Relaxed structures from a DFT study of C on As's site at the Ga core of the Lomer edge dislocation in GaAs (F-43m)

They can include metastable forms and reference structures, such as a clean host or a free molecule. Learned potentials proposed many of the starting structures, and made any amorphous part.

Carriers that the clean core traps (280 As and 280 Ga atoms, charge -2), relaxed in r2SCAN:
560
Lattice="19.9079 -20.1493 -2.0116 19.9108 20.1493 1.9971 0 0 16.0337" pbc="T T T"
Ga 19.949 -18 -0.01
As 22.045 -16.564 -0.011
As 18.087 -16.491 -0.007
Ga 24.435 -12.288 -0.011
Ga 20.451 -12.239 -0.007
Ga 16.547 -12.142 -0.007
Ga 12.631 -11.983 -0.005
As 26.511 -10.895 -0.012
As 18.535 -10.752 -0.008
As 22.463 -10.805 -0.008
As 10.615 -10.676 -0.004
As 14.638 -10.679 -0.006
Ga 8.631 -6.676 -0.003
Ga 12.599 -6.675 -0.005
Ga 16.502 -6.562 -0.006
Ga 20.377 -6.472 -0.008
Ga 24.394 -6.465 -0.01
Ga 28.488 -6.394 -0.011
Ga 32.563 -6.395 -0.012
As 10.615 -5.364 -0.004
As 6.725 -5.225 -0.003
As 14.505 -5.224 -0.005
As 18.36 -5.036 -0.007
As 22.327 -5.026 -0.009
As 26.371 -4.979 -0.008
As 34.679 -4.978 -0.015
As 30.525 -4.878 -0.011
Ga 9.398 -1.239 -0.004
Ga 11.832 -1.238 -0.004
Ga 5.551 -0.821 -0.002
Ga 15.681 -0.82 -0.006
Ga 1.537 -0.738 0
Ga 19.695 -0.738 -0.008
Ga 23.737 -0.697 -0.006
Ga 37.315 -0.695 -0.016
Ga 27.793 -0.628 -0.011
Ga 33.256 -0.627 -0.012
As 19.552 -19.4 1.995
Ga 18.306 -15.082 1.998
Ga 22.26 -15.141 1.994
As 20.34 -13.659 1.997
As 24.347 -13.741 1.993
As 16.478 -13.518 1.997
Ga 18.535 -9.358 1.997
Ga 22.467 -9.36 1.996
Ga 26.507 -9.405 1.992
Ga 10.615 -9.334 2
Ga 14.628 -9.333 1.998
As 8.605 -8.018 2.001
As 12.624 -8.017 1.999
As 16.58 -7.932 1.998
As 20.476 -7.898 1.996
As 24.475 -7.928 1.995
As 28.507 -7.892 1.993
Ga 10.615 -4.031 2
Ga 6.842 -3.863 2.001
Ga 14.389 -3.862 1.999
Ga 18.166 -3.622 1.997
Ga 22.139 -3.592 1.995
Ga 26.236 -3.518 1.996
Ga 34.813 -3.517 1.989
Ga 30.525 -3.373 1.993
As 8.79 -2.514 2
As 12.439 -2.514 2
As 5.118 -2.214 2.002
As 16.113 -2.213 1.998
As 20.053 -2.144 1.996
As 24.066 -2.118 1.998
As 36.985 -2.117 1.988
As 28.222 -2.013 1.993
As 32.827 -2.012 1.992
Ga 8.184 1.909 2.001
Ga 13.049 1.909 1.999
Ga 4.055 2.101 2.003
Ga 17.178 2.101 1.997
Ga 21.193 2.148 1.998
Ga 25.106 2.215 1.994
Ga 35.946 2.215 1.991
Ga 28.789 2.67 1.996
Ga 32.26 2.669 1.99
As 10.617 3.102 2
As 6.243 3.467 2.002
As 14.99 3.466 1.998
As 19.097 3.584 1.999
As 23.054 3.658 1.995
As 26.766 3.929 1.996
As 34.284 3.928 1.99
As 30.525 4.269 1.993
Ga 8.602 7.713 2
Ga 12.632 7.713 2
Ga 16.707 7.86 2
Ga 20.69 7.91 1.996
Ga 24.593 8.007 1.996
Ga 28.51 8.166 1.994
As 10.617 9.235 2
As 14.631 9.253 2.001
As 18.678 9.344 1.997
As 22.606 9.398 1.996
As 26.502 9.469 1.995
Ga 24.639 13.587 1.995
Ga 16.748 13.685 1.998
Ga 20.764 13.677 1.997
As 18.815 15.124 1.998
As 22.781 15.113 1.996
Ga 19.949 -18 3.999
As 22.045 -16.564 3.998
As 18.087 -16.491 4.002
Ga 24.435 -12.288 3.998
Ga 20.451 -12.239 4.001
Ga 16.547 -12.142 4.001
Ga 12.631 -11.983 4.003
As 26.511 -10.895 3.996
As 18.535 -10.752 4.001
As 22.463 -10.805 4.001
As 10.615 -10.676 4.004
As 14.638 -10.679 4.003
Ga 8.631 -6.676 4.005
Ga 12.599 -6.675 4.003
Ga 16.502 -6.562 4.002
Ga 20.377 -6.472 4
Ga 24.394 -6.465 3.999
Ga 28.488 -6.394 3.998
Ga 32.563 -6.395 3.996
As 10.615 -5.364 4.004
As 6.725 -5.225 4.005
As 14.505 -5.224 4.003
As 18.36 -5.036 4.002
As 22.327 -5.026 3.999
As 26.371 -4.979 4.001
As 34.679 -4.978 3.993
As 30.525 -4.878 3.997
Ga 9.398 -1.239 4.004
Ga 11.832 -1.238 4.004
Ga 5.551 -0.822 4.006
Ga 15.681 -0.821 4.003
Ga 1.537 -0.738 4.008
Ga 19.695 -0.738 4.001
Ga 23.737 -0.697 4.002
Ga 37.315 -0.695 3.992
Ga 27.793 -0.628 3.997
Ga 33.256 -0.627 3.997
As 7.75 0.528 4.005
As 13.482 0.528 4.003
As 3.678 0.698 4.008
As 17.554 0.698 4.001
As 21.589 0.748 4.003
As 25.61 0.839 3.998
As 35.442 0.84 3.996
As 29.279 1.332 4
As 31.769 1.332 3.994
Ga 10.617 4.629 4.004
Ga 6.405 4.91 4.006
Ga 14.828 4.909 4.003
Ga 18.882 5.007 4.003
Ga 22.834 5.067 4
Ga 26.677 5.3 4
Ga 34.374 5.3 3.994
Ga 30.526 5.568 3.997
As 8.584 6.208 4.005
As 12.649 6.208 4.004
As 16.794 6.407 4.004
As 20.801 6.49 4
As 24.662 6.631 4
As 28.516 6.833 3.998
As 32.535 6.833 3.996
Ga 10.617 10.742 4.004
Ga 14.636 10.743 4.005
Ga 18.674 10.789 4.001
Ga 22.606 10.792 4.001
Ga 26.513 10.815 3.999
As 16.667 12.222 4.002
As 24.561 12.217 3.999
As 12.635 12.257 4.004
As 20.664 12.251 4.001
Ga 22.976 16.527 4
Ga 19.003 16.557 4.002
As 21.09 18.006 4.001
As 19.552 -19.4 6.003
Ga 18.306 -15.082 6.006
Ga 22.26 -15.141 6.002
As 20.34 -13.659 6.005
As 24.347 -13.741 6.002
As 16.478 -13.518 6.005
Ga 18.535 -9.358 6.005
Ga 22.467 -9.36 6.005
Ga 26.507 -9.405 6.001
Ga 10.615 -9.334 6.008
Ga 14.628 -9.333 6.007
As 8.605 -8.018 6.009
As 12.624 -8.017 6.008
As 16.58 -7.932 6.007
As 20.476 -7.898 6.005
As 24.475 -7.928 6.003
As 28.507 -7.892 6.001
Ga 10.615 -4.031 6.008
Ga 6.842 -3.863 6.01
Ga 14.389 -3.862 6.007
Ga 18.166 -3.622 6.006
Ga 22.139 -3.592 6.003
Ga 26.236 -3.518 6.005
Ga 34.813 -3.517 5.998
Ga 30.525 -3.373 6.001
As 8.79 -2.514 6.008
As 12.439 -2.514 6.008
As 5.118 -2.214 6.01
As 16.113 -2.213 6.007
As 20.053 -2.144 6.005
As 24.066 -2.118 6.006
As 36.985 -2.117 5.996
As 28.222 -2.013 6.002
As 32.827 -2.012 6.001
Ga 8.184 1.909 6.01
Ga 13.049 1.909 6.008
Ga 4.056 2.101 6.012
Ga 17.178 2.101 6.005
Ga 21.193 2.148 6.007
Ga 25.106 2.215 6.003
Ga 35.946 2.215 6
Ga 28.789 2.67 6.005
Ga 32.26 2.669 5.998
As 10.617 3.102 6.009
As 6.243 3.467 6.01
As 14.99 3.466 6.007
As 19.097 3.584 6.008
As 23.054 3.658 6.004
As 26.766 3.929 6.004
As 34.284 3.928 5.999
As 30.525 4.269 6.001
Ga 8.602 7.713 6.009
Ga 12.632 7.713 6.008
Ga 16.707 7.86 6.008
Ga 20.69 7.91 6.004
Ga 24.593 8.007 6.005
Ga 28.51 8.166 6.002
As 10.617 9.235 6.008
As 14.631 9.253 6.009
As 18.678 9.344 6.005
As 22.606 9.398 6.005
As 26.502 9.469 6.003
Ga 24.639 13.587 6.003
Ga 16.748 13.685 6.007
Ga 20.764 13.677 6.005
As 18.815 15.124 6.006
As 22.781 15.113 6.004
Ga 19.949 -18 8.007
As 22.045 -16.564 8.006
As 18.087 -16.491 8.01
Ga 24.435 -12.288 8.006
Ga 20.451 -12.239 8.01
Ga 16.547 -12.142 8.009
Ga 12.631 -11.983 8.012
As 26.511 -10.895 8.005
As 18.535 -10.752 8.009
As 22.463 -10.805 8.009
As 10.615 -10.676 8.013
As 14.638 -10.679 8.011
Ga 8.631 -6.676 8.014
Ga 12.599 -6.675 8.012
Ga 16.502 -6.562 8.011
Ga 20.377 -6.472 8.009
Ga 24.394 -6.465 8.007
Ga 28.488 -6.394 8.006
Ga 32.563 -6.395 8.005
As 10.615 -5.364 8.013
As 6.725 -5.225 8.014
As 14.505 -5.224 8.012
As 18.36 -5.036 8.01
As 22.327 -5.026 8.008
As 26.371 -4.979 8.009
As 34.679 -4.978 8.002
As 30.525 -4.878 8.005
Ga 9.398 -1.239 8.013
Ga 11.832 -1.238 8.013
Ga 5.55 -0.821 8.015
Ga 15.68 -0.82 8.011
Ga 1.537 -0.738 8.016
Ga 19.695 -0.738 8.009
Ga 23.737 -0.697 8.01
Ga 37.315 -0.695 8
Ga 27.793 -0.628 8.006
Ga 33.256 -0.627 8.005
As 7.75 0.528 8.014
As 13.482 0.528 8.012
As 3.678 0.698 8.016
As 17.554 0.698 8.009
As 21.589 0.748 8.011
As 25.61 0.839 8.007
As 35.442 0.84 8.004
As 29.279 1.333 8.009
As 31.77 1.332 8.002
Ga 10.617 4.629 8.013
Ga 6.405 4.91 8.014
Ga 14.828 4.909 8.011
Ga 18.882 5.007 8.012
Ga 22.834 5.067 8.008
Ga 26.677 5.3 8.008
Ga 34.374 5.3 8.003
Ga 30.526 5.568 8.006
As 8.584 6.208 8.013
As 12.649 6.208 8.012
As 16.795 6.407 8.012
As 20.801 6.49 8.009
As 24.662 6.631 8.009
As 28.516 6.833 8.006
As 32.535 6.833 8.005
Ga 10.617 10.742 8.013
Ga 14.636 10.744 8.013
Ga 18.674 10.789 8.01
Ga 22.606 10.792 8.009
Ga 26.513 10.815 8.007
As 16.667 12.222 8.011
As 24.561 12.217 8.008
As 12.635 12.256 8.013
As 20.664 12.251 8.009
Ga 22.976 16.527 8.008
Ga 19.003 16.557 8.011
As 21.09 18.006 8.009
As 19.552 -19.4 10.011
Ga 18.306 -15.082 10.014
Ga 22.26 -15.141 10.011
As 20.34 -13.659 10.014
As 24.347 -13.741 10.01
As 16.478 -13.518 10.014
Ga 18.535 -9.358 10.013
Ga 22.467 -9.36 10.013
Ga 26.507 -9.405 10.009
Ga 10.615 -9.334 10.017
Ga 14.628 -9.334 10.015
As 8.605 -8.018 10.018
As 12.624 -8.017 10.016
As 16.58 -7.932 10.015
As 20.476 -7.898 10.013
As 24.475 -7.928 10.012
As 28.507 -7.892 10.01
Ga 10.615 -4.031 10.017
Ga 6.842 -3.863 10.018
Ga 14.389 -3.861 10.016
Ga 18.166 -3.622 10.014
Ga 22.139 -3.592 10.012
Ga 26.236 -3.518 10.013
Ga 34.814 -3.517 10.006
Ga 30.525 -3.373 10.01
As 8.791 -2.514 10.017
As 12.439 -2.514 10.017
As 5.118 -2.214 10.019
As 16.113 -2.213 10.015
As 20.053 -2.144 10.013
As 24.066 -2.118 10.015
As 36.985 -2.117 10.005
As 28.222 -2.013 10.01
As 32.827 -2.012 10.009
Ga 8.185 1.909 10.018
Ga 13.049 1.909 10.016
Ga 4.056 2.101 10.02
Ga 17.178 2.101 10.013
Ga 21.193 2.148 10.015
Ga 25.106 2.215 10.011
Ga 35.946 2.215 10.008
Ga 28.789 2.67 10.013
Ga 32.26 2.669 10.006
As 10.617 3.102 10.017
As 6.243 3.467 10.018
As 14.99 3.466 10.015
As 19.097 3.584 10.016
As 23.054 3.658 10.012
As 26.766 3.929 10.012
As 34.284 3.928 10.007
As 30.525 4.269 10.01
Ga 8.602 7.713 10.017
Ga 12.632 7.713 10.017
Ga 16.707 7.86 10.016
Ga 20.69 7.91 10.013
Ga 24.593 8.007 10.013
Ga 28.51 8.166 10.011
As 10.617 9.235 10.017
As 14.631 9.253 10.018
As 18.678 9.344 10.014
As 22.606 9.398 10.013
As 26.502 9.469 10.011
Ga 24.639 13.587 10.012
Ga 16.748 13.685 10.015
Ga 20.764 13.677 10.014
As 18.815 15.124 10.015
As 22.781 15.113 10.012
Ga 19.949 -18 12.016
As 22.045 -16.564 12.014
As 18.087 -16.491 12.018
Ga 24.435 -12.288 12.014
Ga 20.451 -12.239 12.018
Ga 16.547 -12.142 12.018
Ga 12.631 -11.983 12.02
As 26.511 -10.895 12.013
As 18.535 -10.752 12.018
As 22.463 -10.805 12.017
As 10.615 -10.676 12.021
As 14.638 -10.679 12.019
Ga 8.631 -6.676 12.022
Ga 12.6 -6.675 12.02
Ga 16.502 -6.562 12.019
Ga 20.377 -6.472 12.017
Ga 24.394 -6.465 12.016
Ga 28.488 -6.394 12.014
Ga 32.563 -6.395 12.013
As 10.615 -5.364 12.021
As 6.725 -5.225 12.022
As 14.505 -5.224 12.02
As 18.36 -5.036 12.019
As 22.327 -5.026 12.016
As 26.371 -4.979 12.018
As 34.679 -4.978 12.01
As 30.525 -4.878 12.014
Ga 9.398 -1.239 12.021
Ga 11.833 -1.238 12.021
Ga 5.55 -0.822 12.023
Ga 15.681 -0.82 12.019
Ga 1.537 -0.738 12.025
Ga 19.695 -0.738 12.017
Ga 23.737 -0.697 12.019
Ga 37.315 -0.695 12.009
Ga 27.793 -0.628 12.014
Ga 33.256 -0.627 12.013
As 7.749 0.528 12.022
As 13.482 0.528 12.02
As 3.678 0.698 12.025
As 17.554 0.698 12.018
As 21.589 0.748 12.019
As 25.61 0.839 12.015
As 35.442 0.84 12.013
As 29.279 1.332 12.017
As 31.77 1.332 12.011
Ga 10.617 4.628 12.021
Ga 6.405 4.91 12.023
Ga 14.828 4.909 12.02
Ga 18.882 5.007 12.02
Ga 22.834 5.067 12.016
Ga 26.677 5.3 12.017
Ga 34.374 5.3 12.011
Ga 30.526 5.568 12.014
As 8.584 6.208 12.022
As 12.649 6.208 12.021
As 16.794 6.407 12.021
As 20.801 6.49 12.017
As 24.662 6.631 12.017
As 28.516 6.833 12.015
As 32.535 6.833 12.013
Ga 10.617 10.742 12.021
Ga 14.636 10.744 12.022
Ga 18.674 10.789 12.018
Ga 22.606 10.792 12.018
Ga 26.513 10.815 12.016
As 16.667 12.222 12.019
As 24.561 12.217 12.016
As 12.635 12.257 12.021
As 20.665 12.251 12.018
Ga 22.976 16.527 12.017
Ga 19.003 16.557 12.019
As 21.09 18.006 12.018
As 19.552 -19.4 14.02
Ga 18.306 -15.082 14.023
Ga 22.26 -15.141 14.019
As 20.34 -13.659 14.022
As 24.347 -13.741 14.018
As 16.478 -13.518 14.022
Ga 18.535 -9.358 14.022
Ga 22.467 -9.36 14.021
Ga 26.507 -9.405 14.017
Ga 10.615 -9.334 14.025
Ga 14.628 -9.334 14.024
As 8.605 -8.018 14.026
As 12.624 -8.017 14.024
As 16.58 -7.932 14.023
As 20.476 -7.898 14.022
As 24.475 -7.928 14.02
As 28.507 -7.892 14.018
Ga 10.615 -4.031 14.025
Ga 6.842 -3.863 14.026
Ga 14.389 -3.861 14.024
Ga 18.166 -3.622 14.023
Ga 22.139 -3.592 14.02
Ga 26.236 -3.518 14.022
Ga 34.814 -3.517 14.015
Ga 30.525 -3.373 14.018
As 8.791 -2.514 14.025
As 12.439 -2.514 14.025
As 5.118 -2.214 14.027
As 16.113 -2.213 14.023
As 20.053 -2.144 14.021
As 24.066 -2.118 14.023
As 36.985 -2.117 14.013
As 28.222 -2.013 14.018
As 32.827 -2.012 14.018
Ga 8.185 1.909 14.026
Ga 13.049 1.909 14.025
Ga 4.056 2.101 14.029
Ga 17.178 2.101 14.022
Ga 21.193 2.148 14.023
Ga 25.106 2.215 14.02
Ga 35.946 2.215 14.017
Ga 28.789 2.67 14.021
Ga 32.26 2.669 14.015
As 10.617 3.102 14.025
As 6.243 3.467 14.027
As 14.99 3.466 14.024
As 19.097 3.584 14.025
As 23.054 3.658 14.021
As 26.766 3.929 14.021
As 34.284 3.928 14.016
As 30.525 4.269 14.018
Ga 8.602 7.713 14.026
Ga 12.632 7.713 14.025
Ga 16.707 7.86 14.025
Ga 20.69 7.91 14.021
Ga 24.593 8.007 14.021
Ga 28.51 8.166 14.019
As 10.617 9.235 14.025
As 14.631 9.253 14.026
As 18.678 9.344 14.022
As 22.606 9.398 14.022
As 26.502 9.469 14.02
Ga 24.64 13.587 14.02
Ga 16.748 13.685 14.024
Ga 20.764 13.677 14.022
As 18.815 15.124 14.023
As 22.781 15.112 14.021
As 7.75 0.528 16.03
As 13.482 0.528 16.029
As 3.678 0.698 16.033
As 17.554 0.698 16.026
As 21.589 0.748 16.028
As 25.61 0.839 16.024
As 35.442 0.84 16.021
As 29.279 1.333 16.026
As 31.769 1.332 16.019
Ga 10.617 4.629 16.029
Ga 6.405 4.91 16.031
Ga 14.828 4.909 16.028
Ga 18.882 5.007 16.029
Ga 22.834 5.067 16.025
Ga 26.677 5.3 16.025
Ga 34.374 5.3 16.02
Ga 30.526 5.568 16.022
As 8.584 6.208 16.03
As 12.649 6.208 16.029
As 16.794 6.407 16.029
As 20.801 6.49 16.025
As 24.662 6.631 16.026
As 28.516 6.833 16.023
As 32.535 6.833 16.022
Ga 10.617 10.742 16.03
Ga 14.636 10.743 16.03
Ga 18.674 10.789 16.026
Ga 22.606 10.792 16.026
Ga 26.513 10.815 16.024
As 16.667 12.222 16.028
As 24.561 12.217 16.024
As 12.635 12.257 16.029
As 20.664 12.251 16.026
Ga 22.976 16.527 16.025
Ga 19.003 16.557 16.027
As 21.09 18.006 16.026
